Relaxed surfaces of KS3Pt2 (R-3m)

Miller indices refer to the conventional cell with roughly a = 7.1 Å, c = 18.6 Å. A slab's termination, or an adsorbate's site, needn't be the most stable one. Unless it was free, the lattice is the bulk crystal's, which may come from another functional.

A (0001) slab (4 K, 8 Pt and 12 S atoms), relaxed in r2SCAN+rVV10:
24
Lattice="7.0478 0 0 -3.5239 6.1035 0 0 0 27.0829" pbc="T T F"
K 0 0 7.925
S 3.524 0.047 9.185
S 1.803 3.028 9.185
S 5.245 3.028 9.185
Pt 1.775 1.025 10.391
Pt 5.272 1.025 10.391
Pt 0 4.069 10.363
Pt 3.524 4.053 10.391
S 0 1.998 11.566
S -1.794 5.105 11.566
S 1.794 5.105 11.566
K 3.524 2.035 13.033
K 0 4.069 14.05
S 1.73 0.999 15.517
S 5.318 0.999 15.517
S 3.524 4.106 15.517
Pt 3.524 2.035 16.719
Pt 0 2.05 16.691
Pt -1.748 5.078 16.691
Pt 1.748 5.078 16.691
S -1.721 3.075 17.898
S 1.721 3.075 17.898
S 0 6.056 17.898
K 0 0 19.158
